Relaxed structures from a DFT study of these cases:
- the reaction Ti(hfac)3* + Hhfac(g) → Ti(hfac)4* + H* (on O) at a top Ti atom (originally bonded to 5 O) on bare rutile TiO2(110)
- the reaction Ti(hfac)4* + 4 H* (on O) → Ti vacancy holding 4 H + Ti(hfac)4(g) at a top Ti atom (originally bonded to 5 O) on bare rutile TiO2(110)
- the reaction Ti* + 4 Hhfac(g) → Ti vacancy holding 4 H + Ti(hfac)4(g) at a top Ti atom (originally bonded to 5 O) on bare rutile TiO2(110)
- the etch reaction TiO2(s) + 4 Hhfac(g) → Ti(hfac)4(g) + 2 H2O(g) of bulk TiO2 (P42/mnm)
- a top Ti atom (originally bonded to 5 O) carrying 3 hfac (the surface has 3 H on its O atoms) on bare rutile TiO2(110)
- a top Ti atom (originally bonded to 5 O) carrying 4 hfac (the surface has 4 H on its O atoms) on bare rutile TiO2(110)

They can include metastable forms and reference structures, such as a clean host or a free molecule. Learned potentials proposed many of the starting structures, and made any amorphous part.

A slab (C20F24H20O86Ti36), relaxed in r2SCAN+rVV10 with the first 54 atoms held:
186
Lattice="10.9719 0 0 3.3121 10.4601 0 0 0 30" pbc="T T F"
H 0.693 0.504 6
H 3.074 2.247 6
H 5.455 3.991 6
H 7.835 5.734 6
H 10.216 7.477 6
H 12.597 9.221 6
H 6.201 1.511 6.433
O 2.484 1.582 6.391
O 4.865 3.325 6.391
H 8.581 3.255 6.433
H 10.962 4.998 6.433
O 7.245 5.068 6.391
H 2.371 6.741 6.433
O 9.626 6.812 6.391
H 4.751 8.485 6.433
O 12.007 8.555 6.391
H 7.132 10.228 6.433
O 3.415 10.299 6.391
O 6.676 0.872 7.001
O 9.057 2.615 7.001
O 11.438 4.358 7.001
O 2.846 6.102 7.001
O 5.227 7.845 7.001
O 7.608 9.588 7.001
Ti 0 0 8.27
Ti 5.486 0 8.27
O 9.032 0.152 8.27
O 4.321 1.591 8.27
Ti 2.381 1.743 8.27
Ti 7.867 1.743 8.27
O 11.413 1.895 8.27
O 6.701 3.335 8.27
Ti 4.761 3.487 8.27
Ti 10.247 3.487 8.27
O 2.821 3.639 8.27
O 9.082 5.078 8.27
Ti 1.656 5.23 8.27
Ti 7.142 5.23 8.27
O 5.202 5.382 8.27
O 11.463 6.821 8.27
Ti 4.037 6.973 8.27
Ti 9.523 6.973 8.27
O 7.583 7.125 8.27
O 2.871 8.565 8.27
Ti 6.417 8.717 8.27
Ti 11.903 8.717 8.27
O 9.963 8.869 8.27
O 5.252 10.308 8.27
O 6.676 0.872 9.538
O 9.057 2.615 9.538
O 11.438 4.358 9.538
O 2.846 6.102 9.538
O 5.227 7.845 9.538
O 7.608 9.588 9.538
O 2.412 1.727 10.297
O 4.783 3.463 10.297
O 7.155 5.198 10.289
O 9.544 6.954 10.284
O 11.934 8.705 10.283
O 3.347 10.454 10.28
Ti 8.34 6.035 11.439
Ti 10.743 7.852 11.442
O 8.629 0.701 11.522
O 11.017 2.459 11.541
O 2.425 4.212 11.532
Ti 5.892 4.28 11.5
O 4.802 5.933 11.514
O 11.885 6.254 11.536
O 7.198 7.674 11.508
Ti 5.269 7.798 11.54
O 3.318 7.999 11.544
O 9.563 9.41 11.514
Ti 13.189 9.63 11.452
Ti 1.298 0.885 11.6
Ti 6.683 0.88 11.572
O 4.757 1 11.576
Ti 3.523 2.585 11.62
O 7.127 2.747 11.566
Ti 11.452 4.327 11.621
O 9.515 4.509 11.557
Ti 2.834 6.108 11.573
Ti 7.638 9.567 11.619
O 5.689 9.711 11.574
Ti 9.092 2.571 11.666
O 2.394 1.748 12.805
O 7.161 5.242 12.806
O 9.54 6.976 12.823
O 11.893 8.714 12.803
O 14.277 10.456 12.82
O 4.778 3.49 12.869
O 6.728 0.793 13.518
O 9.088 2.599 13.525
O 11.476 4.348 13.533
O 2.856 6.114 13.492
O 5.317 7.737 13.513
O 7.658 9.523 13.562
H 3.514 1.277 14.368
H 1.31 2.094 14.584
Ti 7.146 5.166 14.606
Ti 9.522 6.976 14.619
Ti 11.966 8.715 14.591
Ti 4.065 6.906 14.678
O 5.243 10.124 14.713
Ti 3.485 10.376 14.71
O 4.359 1.504 14.8
O 6.788 3.364 14.829
Ti 4.675 3.45 14.819
O 2.876 8.511 14.761
Ti 6.47 8.73 14.809
Ti 5.684 0.027 14.863
O 9.057 0.077 14.92
O 11.387 1.864 14.89
O 9.085 5.109 14.912
Ti 12.548 5.155 14.915
O 5.244 5.358 14.903
O 11.458 6.85 14.927
O 7.626 7.105 14.907
Ti 7.958 1.725 14.954
Ti 10.217 3.502 14.999
O 2.972 3.818 14.966
O 9.993 8.827 14.967
O 6.687 0.895 16.037
O 5.208 7.803 16.049
O 9.098 2.586 16.089
O 11.456 4.346 16.076
O 2.842 6.212 16.088
O 7.438 9.593 16.329
H 3.211 5.734 16.836
O 3.523 10.216 16.789
O 5.091 3.172 16.904
H 4.859 8.219 16.851
F 7.19 5.219 16.991
F 9.279 7.136 17.077
O 2.619 1.088 17.643
F 12.129 9.491 17.591
C 10.737 0.442 17.724
F 5.198 5.754 17.685
F 2.675 3.958 17.814
C 5.793 3.491 17.879
C 6.232 4.965 17.939
Ti 7.096 9.94 18.086
C 1.737 1.814 18.194
C 9.376 0.014 18.296
C 11.363 1.526 18.347
C 9.679 6.828 18.336
O 5.28 0.648 18.379
F 8.522 1.038 18.352
F 9.638 5.5 18.46
F 10.953 7.209 18.453
F 3.204 7.411 18.507
O 5.445 8.882 18.591
C 2.222 3.158 18.792
O 8.049 8.493 18.889
H 10.764 2.164 18.98
C 6.23 2.717 18.961
F 6.768 5.337 19.097
C 5.958 1.38 19.153
F 1.249 3.814 19.431
C 8.78 7.547 19.356
F 12.878 10.023 19.551
F 3.232 2.987 19.653
H 6.846 3.202 19.701
C 3.776 7.569 19.709
C 4.789 8.72 19.687
O 3.352 0.333 20.037
F 4.395 6.421 20.039
F 10.213 9.908 20.142
C 6.558 0.713 20.414
C 8.883 7.103 20.639
F 2.809 7.756 20.607
F 7.649 1.361 20.847
H 9.527 6.249 20.813
C 4.903 9.45 20.836
C 2.515 0.046 20.902
F 5.686 0.701 21.419
H 4.256 9.244 21.674
F 1.347 1.839 21.828
C 8.21 7.674 21.773
O 7.549 8.694 21.802
C 2.378 1.003 22.102
F 3.458 1.739 22.303
F 7.848 5.623 22.921
C 8.379 6.854 23.079
F 2.082 0.345 23.224
F 9.683 6.693 23.375
F 7.783 7.437 24.108

A slab (C20F24H20O86Ti36), relaxed in r2SCAN+rVV10 with the first 54 atoms held:
186
Lattice="10.9719 0 0 3.3121 10.4601 0 0 0 30" pbc="T T F"
H 0.693 0.504 6
H 3.074 2.247 6
H 5.455 3.991 6
H 7.835 5.734 6
H 10.216 7.477 6
H 12.597 9.221 6
H 6.201 1.511 6.433
O 2.484 1.582 6.391
O 4.865 3.325 6.391
H 8.581 3.255 6.433
H 10.962 4.998 6.433
O 7.245 5.068 6.391
H 2.371 6.741 6.433
O 9.626 6.812 6.391
H 4.751 8.485 6.433
O 12.007 8.555 6.391
H 7.132 10.228 6.433
O 3.415 10.299 6.391
O 6.676 0.872 7.001
O 9.057 2.615 7.001
O 11.438 4.358 7.001
O 2.846 6.102 7.001
O 5.227 7.845 7.001
O 7.608 9.588 7.001
Ti 0 0 8.27
Ti 5.486 0 8.27
O 9.032 0.152 8.27
O 4.321 1.591 8.27
Ti 2.381 1.743 8.27
Ti 7.867 1.743 8.27
O 11.413 1.895 8.27
O 6.701 3.335 8.27
Ti 4.761 3.487 8.27
Ti 10.247 3.487 8.27
O 2.821 3.639 8.27
O 9.082 5.078 8.27
Ti 1.656 5.23 8.27
Ti 7.142 5.23 8.27
O 5.202 5.382 8.27
O 11.463 6.821 8.27
Ti 4.037 6.973 8.27
Ti 9.523 6.973 8.27
O 7.583 7.125 8.27
O 2.871 8.565 8.27
Ti 6.417 8.717 8.27
Ti 11.903 8.717 8.27
O 9.963 8.869 8.27
O 5.252 10.308 8.27
O 6.676 0.872 9.538
O 9.057 2.615 9.538
O 11.438 4.358 9.538
O 2.846 6.102 9.538
O 5.227 7.845 9.538
O 7.608 9.588 9.538
O 2.41 1.729 10.295
O 4.785 3.467 10.297
O 7.152 5.199 10.289
O 9.544 6.957 10.281
O 11.938 8.71 10.283
O 3.343 10.453 10.283
Ti 8.341 6.038 11.439
Ti 10.77 7.827 11.432
O 8.631 0.706 11.527
O 11.008 2.457 11.537
O 2.426 4.21 11.531
Ti 5.915 4.257 11.497
O 9.511 4.509 11.548
O 4.795 5.932 11.521
O 11.886 6.255 11.533
O 7.2 7.675 11.504
O 9.564 9.413 11.517
Ti 13.201 9.623 11.467
Ti 1.307 0.867 11.601
Ti 6.684 0.859 11.623
O 4.756 1 11.571
Ti 3.523 2.58 11.612
Ti 9.102 2.565 11.582
O 7.128 2.749 11.562
Ti 2.869 6.097 11.567
Ti 5.272 7.795 11.574
O 3.313 7.993 11.55
Ti 7.654 9.566 11.589
O 5.69 9.716 11.566
Ti 11.458 4.332 11.656
O 2.393 1.749 12.8
O 7.161 5.247 12.807
O 9.546 6.97 12.815
O 11.894 8.711 12.805
O 14.279 10.459 12.826
O 4.781 3.489 12.868
O 6.705 0.793 13.534
O 9.073 2.611 13.507
O 11.481 4.35 13.535
O 2.839 6.099 13.5
O 5.315 7.756 13.501
O 7.662 9.529 13.551
H 3.505 1.29 14.374
H 1.31 2.14 14.531
Ti 7.122 5.186 14.608
Ti 9.545 6.963 14.608
Ti 11.951 8.731 14.592
Ti 6.436 8.675 14.695
O 5.243 10.143 14.732
Ti 3.508 10.396 14.731
O 4.359 1.512 14.789
O 6.778 3.365 14.822
Ti 4.693 3.452 14.805
O 2.865 8.542 14.798
O 9.025 0.088 14.907
Ti 7.912 1.696 14.935
O 11.399 1.903 14.864
Ti 10.134 3.456 14.865
O 2.949 3.768 14.938
O 9.092 5.109 14.921
Ti 1.734 5.203 14.864
O 5.242 5.351 14.894
Ti 3.972 6.897 14.892
O 7.629 7.105 14.906
Ti 8.935 10.453 14.936
O 11.441 6.854 14.951
O 9.983 8.832 14.962
O 9.1 2.591 16.042
O 2.828 6.159 16.02
O 6.673 0.892 16.051
O 11.445 4.341 16.135
O 5.234 7.827 16.053
O 7.482 9.638 16.3
O 3.468 10.313 16.789
O 5.108 3.156 16.894
H 11.113 4.812 16.907
H 5.024 8.174 16.939
F 7.191 5.206 16.987
F 9.219 7.189 17.085
O 2.633 1.165 17.588
F 5.187 5.755 17.645
C 10.73 0.56 17.73
F 12.08 9.67 17.671
F 2.768 4.031 17.795
C 5.776 3.5 17.882
C 6.208 4.975 17.927
Ti 7.083 9.995 18.033
C 1.769 1.903 18.151
C 9.377 0.181 18.349
C 11.396 1.63 18.331
C 9.657 6.939 18.338
O 5.272 0.668 18.373
F 8.557 1.233 18.42
F 3.184 7.448 18.369
F 10.907 7.399 18.426
F 9.723 5.597 18.469
O 5.411 8.93 18.502
C 2.27 3.246 18.746
O 7.988 8.54 18.899
H 10.824 2.27 18.986
C 6.184 2.74 18.99
F 6.739 5.361 19.086
C 5.927 1.401 19.169
F 1.276 3.927 19.346
C 8.726 7.6 19.362
C 3.715 7.612 19.582
C 4.735 8.758 19.588
F 12.902 10.203 19.604
F 3.229 3.054 19.66
H 6.776 3.234 19.743
O 3.296 0.371 19.986
F 4.319 6.467 19.95
F 10.252 9.942 20.097
C 6.519 0.713 20.419
F 2.72 7.814 20.45
C 8.813 7.127 20.636
C 4.837 9.476 20.744
C 2.451 0.069 20.838
H 9.467 6.282 20.807
F 7.56 1.395 20.917
F 5.619 0.6 21.392
H 4.179 9.261 21.571
F 1.305 1.877 21.764
C 8.091 7.652 21.764
O 7.416 8.661 21.805
C 2.307 1.01 22.049
F 3.402 1.713 22.288
F 7.725 5.554 22.822
C 8.226 6.788 23.045
F 1.966 0.344 23.154
F 9.52 6.638 23.384
F 7.58 7.321 24.071

A slab (C20F24H20O86Ti36), relaxed in r2SCAN+rVV10 with the first 54 atoms held:
186
Lattice="10.9719 0 0 3.3121 10.4601 0 0 0 30" pbc="T T F"
H 0.693 0.504 6
H 3.074 2.247 6
H 5.455 3.991 6
H 7.835 5.734 6
H 10.216 7.477 6
H 12.597 9.221 6
H 6.201 1.511 6.433
O 2.484 1.582 6.391
O 4.865 3.325 6.391
H 8.581 3.255 6.433
H 10.962 4.998 6.433
O 7.245 5.068 6.391
H 2.371 6.741 6.433
O 9.626 6.812 6.391
H 4.751 8.485 6.433
O 12.007 8.555 6.391
H 7.132 10.228 6.433
O 3.415 10.299 6.391
O 6.676 0.872 7.001
O 9.057 2.615 7.001
O 11.438 4.358 7.001
O 2.846 6.102 7.001
O 5.227 7.845 7.001
O 7.608 9.588 7.001
Ti 0 0 8.27
Ti 5.486 0 8.27
O 9.032 0.152 8.27
O 4.321 1.591 8.27
Ti 2.381 1.743 8.27
Ti 7.867 1.743 8.27
O 11.413 1.895 8.27
O 6.701 3.335 8.27
Ti 4.761 3.487 8.27
Ti 10.247 3.487 8.27
O 2.821 3.639 8.27
O 9.082 5.078 8.27
Ti 1.656 5.23 8.27
Ti 7.142 5.23 8.27
O 5.202 5.382 8.27
O 11.463 6.821 8.27
Ti 4.037 6.973 8.27
Ti 9.523 6.973 8.27
O 7.583 7.125 8.27
O 2.871 8.565 8.27
Ti 6.417 8.717 8.27
Ti 11.903 8.717 8.27
O 9.963 8.869 8.27
O 5.252 10.308 8.27
O 6.676 0.872 9.538
O 9.057 2.615 9.538
O 11.438 4.358 9.538
O 2.846 6.102 9.538
O 5.227 7.845 9.538
O 7.608 9.588 9.538
O 0.025 0.001 10.289
O 2.393 1.724 10.29
O 4.778 3.476 10.28
O 7.159 5.218 10.289
O 9.538 6.961 10.287
O 11.93 8.716 10.284
Ti 10.745 7.865 11.441
O 8.625 0.71 11.533
O 4.75 1.002 11.548
O 7.125 2.757 11.541
O 2.421 4.217 11.545
Ti 5.902 4.307 11.452
O 9.509 4.514 11.547
O 4.805 5.939 11.527
Ti 8.348 6.063 11.471
O 11.884 6.255 11.531
O 7.194 7.685 11.53
O 3.318 8 11.528
O 9.555 9.414 11.525
Ti 13.194 9.638 11.474
Ti 1.265 0.897 11.645
Ti 6.689 0.886 11.568
O 11.005 2.464 11.554
Ti 3.503 2.556 11.589
Ti 9.083 2.593 11.633
Ti 11.451 4.346 11.634
Ti 2.834 6.103 11.589
Ti 5.246 7.819 11.561
Ti 7.62 9.576 11.558
O 5.689 9.719 11.564
O 2.391 1.754 12.789
O 4.785 3.473 12.83
O 7.163 5.235 12.809
O 9.545 6.972 12.829
O 11.913 8.695 12.8
O 3.311 10.435 12.851
O 6.695 0.832 13.499
O 9.067 2.621 13.519
O 11.449 4.381 13.541
O 2.858 6.151 13.5
O 5.269 7.794 13.525
O 7.624 9.572 13.565
H 1.341 2.088 14.613
Ti 7.149 5.18 14.612
Ti 9.528 7.031 14.643
Ti 11.925 8.721 14.593
Ti 5.507 0.116 14.73
Ti 4.706 3.399 14.691
Ti 4.091 6.878 14.733
O 11.385 1.902 14.845
Ti 6.449 8.734 14.83
Ti 3.453 10.401 14.801
O 8.997 0.107 14.882
Ti 8.035 1.755 14.894
O 6.77 3.372 14.853
O 2.965 3.85 14.933
Ti 1.648 5.123 14.914
O 9.062 5.119 14.933
O 5.24 5.374 14.875
O 7.611 7.121 14.898
O 2.84 8.552 14.918
O 9.969 8.866 14.908
O 5.182 10.1 14.853
O 4.523 1.615 14.951
Ti 10.246 3.563 15.009
O 11.448 6.882 14.973
O 6.719 0.848 16.105
O 9.097 2.59 16.085
O 11.46 4.366 16.088
O 2.857 6.187 16.115
O 5.257 7.744 16.071
O 7.479 9.626 16.285
H 6.211 1.465 16.665
H 2.447 6.832 16.7
O 10.983 0.091 16.881
H 5.053 8.196 16.912
F 9.343 6.856 17.043
O 5.555 3.092 17.22
F 6.806 5.427 17.158
O 2.832 1.22 17.548
F 3.213 4.087 17.721
F 10.511 8.565 17.699
C 10.819 0.926 17.787
F 8.553 0.241 17.953
Ti 7.165 10.027 18.044
C 2.039 2.065 18.068
C 9.963 7.43 18.128
C 0.677 1.965 18.222
C 6.232 3.35 18.212
F 2.771 8.092 18.19
C 6.982 4.7 18.281
O 5.417 9.012 18.349
F 8.297 4.508 18.437
O 5.39 0.599 18.523
F 10.939 6.605 18.495
C 9.56 0.743 18.647
C 2.671 3.338 18.676
H 11.177 2.722 18.827
F 4.175 6.545 18.757
O 7.979 8.492 18.843
F 9.165 1.885 19.224
C 3.626 7.691 19.165
C 8.91 7.677 19.204
F 1.778 4.102 19.324
F 6.545 5.44 19.307
C 6.041 1.227 19.437
C 6.459 2.524 19.35
C 4.705 8.755 19.388
F 3.631 3.023 19.558
F 13.166 10.344 19.65
O 3.256 0.301 19.965
H 7.055 2.926 20.156
F 10.589 9.846 20.223
F 2.906 7.452 20.256
C 9.006 6.989 20.371
H 9.821 6.288 20.48
C 6.49 0.392 20.649
C 4.794 9.353 20.613
C 5.709 10.402 20.785
F 8.783 10.297 21.304
C 8.025 7.063 21.425
H 4.12 9.078 21.407
F 7.195 1.12 21.52
O 7.135 7.878 21.553
F 1.365 1.805 21.744
F 8.021 4.72 21.868
C 2.255 0.831 22.033
F 3.403 1.407 22.366
C 8.159 5.925 22.472
F 9.377 5.944 23.042
F 1.793 0.147 23.081
F 7.244 6.015 23.425

A slab (C20F24H20O86Ti36), relaxed in r2SCAN+rVV10 with the first 54 atoms held:
186
Lattice="10.9719 0 0 3.3121 10.4601 0 0 0 30" pbc="T T F"
H 0.693 0.504 6
H 3.074 2.247 6
H 5.455 3.991 6
H 7.835 5.734 6
H 10.216 7.477 6
H 12.597 9.221 6
H 6.201 1.511 6.433
O 2.484 1.582 6.391
O 4.865 3.325 6.391
H 8.581 3.255 6.433
H 10.962 4.998 6.433
O 7.245 5.068 6.391
H 2.371 6.741 6.433
O 9.626 6.812 6.391
H 4.751 8.485 6.433
O 12.007 8.555 6.391
H 7.132 10.228 6.433
O 3.415 10.299 6.391
O 6.676 0.872 7.001
O 9.057 2.615 7.001
O 11.438 4.358 7.001
O 2.846 6.102 7.001
O 5.227 7.845 7.001
O 7.608 9.588 7.001
Ti 0 0 8.27
Ti 5.486 0 8.27
O 9.032 0.152 8.27
O 4.321 1.591 8.27
Ti 2.381 1.743 8.27
Ti 7.867 1.743 8.27
O 11.413 1.895 8.27
O 6.701 3.335 8.27
Ti 4.761 3.487 8.27
Ti 10.247 3.487 8.27
O 2.821 3.639 8.27
O 9.082 5.078 8.27
Ti 1.656 5.23 8.27
Ti 7.142 5.23 8.27
O 5.202 5.382 8.27
O 11.463 6.821 8.27
Ti 4.037 6.973 8.27
Ti 9.523 6.973 8.27
O 7.583 7.125 8.27
O 2.871 8.565 8.27
Ti 6.417 8.717 8.27
Ti 11.903 8.717 8.27
O 9.963 8.869 8.27
O 5.252 10.308 8.27
O 6.676 0.872 9.538
O 9.057 2.615 9.538
O 11.438 4.358 9.538
O 2.846 6.102 9.538
O 5.227 7.845 9.538
O 7.608 9.588 9.538
O 2.415 1.72 10.29
O 4.787 3.466 10.289
O 7.16 5.204 10.29
O 9.543 6.951 10.286
O 11.931 8.702 10.281
O 3.344 10.447 10.276
Ti 10.742 7.85 11.447
O 8.632 0.705 11.51
Ti 6.698 0.876 11.536
O 11.012 2.458 11.529
O 2.426 4.212 11.534
Ti 5.893 4.288 11.481
O 4.803 5.931 11.516
Ti 8.349 6.031 11.462
O 11.888 6.249 11.542
O 7.2 7.682 11.515
O 3.32 7.995 11.546
O 9.561 9.411 11.511
Ti 13.199 9.612 11.458
Ti 1.287 0.899 11.601
O 4.76 0.997 11.574
Ti 3.528 2.553 11.637
Ti 9.092 2.573 11.63
O 7.134 2.748 11.554
Ti 11.462 4.331 11.635
O 9.517 4.507 11.558
Ti 2.84 6.09 11.567
Ti 5.265 7.804 11.573
Ti 7.626 9.559 11.578
O 5.696 9.711 11.578
O 2.378 1.756 12.787
O 7.164 5.237 12.812
O 9.536 6.979 12.827
O 11.895 8.709 12.8
O 14.27 10.456 12.819
O 4.786 3.482 12.858
O 6.753 0.802 13.491
O 9.103 2.597 13.521
O 11.477 4.34 13.542
O 2.862 6.106 13.499
O 5.315 7.742 13.517
O 7.664 9.526 13.581
Ti 7.138 5.169 14.62
Ti 9.527 7.013 14.637
Ti 11.95 8.69 14.596
Ti 5.582 0.081 14.68
H 1.363 2.054 14.743
Ti 4.089 6.883 14.682
O 5.216 10.09 14.732
Ti 3.471 10.374 14.716
Ti 4.707 3.346 14.78
O 6.792 3.348 14.845
O 2.868 8.514 14.78
O 9.043 0.087 14.913
O 4.534 1.553 14.881
Ti 8.066 1.748 14.898
O 11.396 1.86 14.919
Ti 1.66 5.113 14.918
O 9.087 5.117 14.931
O 5.26 5.37 14.921
O 11.451 6.853 14.924
O 7.611 7.107 14.921
Ti 6.462 8.74 14.881
O 9.991 8.851 14.949
Ti 10.26 3.555 15.007
O 2.975 3.809 14.993
O 6.739 0.837 16.11
O 9.106 2.597 16.083
O 11.476 4.354 16.089
O 2.843 6.224 16.101
O 5.202 7.796 16.083
O 7.394 9.599 16.377
H 6.188 1.448 16.628
H 3.229 5.74 16.837
H 4.785 8.272 16.816
O 3.498 10.229 16.821
O 5.214 3.104 16.994
F 7.184 5.209 17.051
F 9.271 7.162 17.079
F 12.077 9.597 17.639
C 10.728 0.488 17.738
O 2.635 1.11 17.684
F 5.184 5.737 17.729
F 2.779 3.951 17.818
C 5.83 3.498 18.001
C 6.234 4.978 18.01
Ti 7.104 9.964 18.134
C 1.746 1.852 18.201
C 9.368 0.093 18.339
C 11.369 1.582 18.335
C 9.697 6.86 18.332
F 8.543 1.14 18.439
F 10.968 7.257 18.429
O 5.311 0.689 18.458
F 9.674 5.531 18.457
F 3.21 7.456 18.525
O 5.462 8.913 18.634
C 2.234 3.2 18.787
H 10.77 2.245 18.941
O 8.076 8.523 18.912
C 6.219 2.752 19.125
F 6.765 5.395 19.156
C 5.95 1.408 19.285
F 1.246 3.908 19.341
C 8.802 7.565 19.364
F 12.891 10.083 19.584
F 3.18 3.022 19.718
C 3.771 7.618 19.731
C 4.782 8.77 19.718
H 6.797 3.245 19.89
O 3.362 0.362 20.084
F 4.39 6.472 20.069
F 10.21 9.921 20.228
C 6.538 0.713 20.535
C 8.9 7.103 20.641
F 2.796 7.804 20.621
H 9.544 6.25 20.81
C 2.498 0.1 20.933
C 4.874 9.517 20.859
F 7.623 1.36 20.985
F 5.666 0.664 21.538
H 4.206 9.329 21.683
F 1.322 1.897 21.846
C 8.206 7.656 21.772
O 7.52 8.659 21.796
C 2.355 1.067 22.124
F 3.433 1.807 22.323
F 7.86 5.601 22.915
C 8.384 6.836 23.075
F 2.061 0.415 23.251
F 9.689 6.681 23.368
F 7.786 7.412 24.107
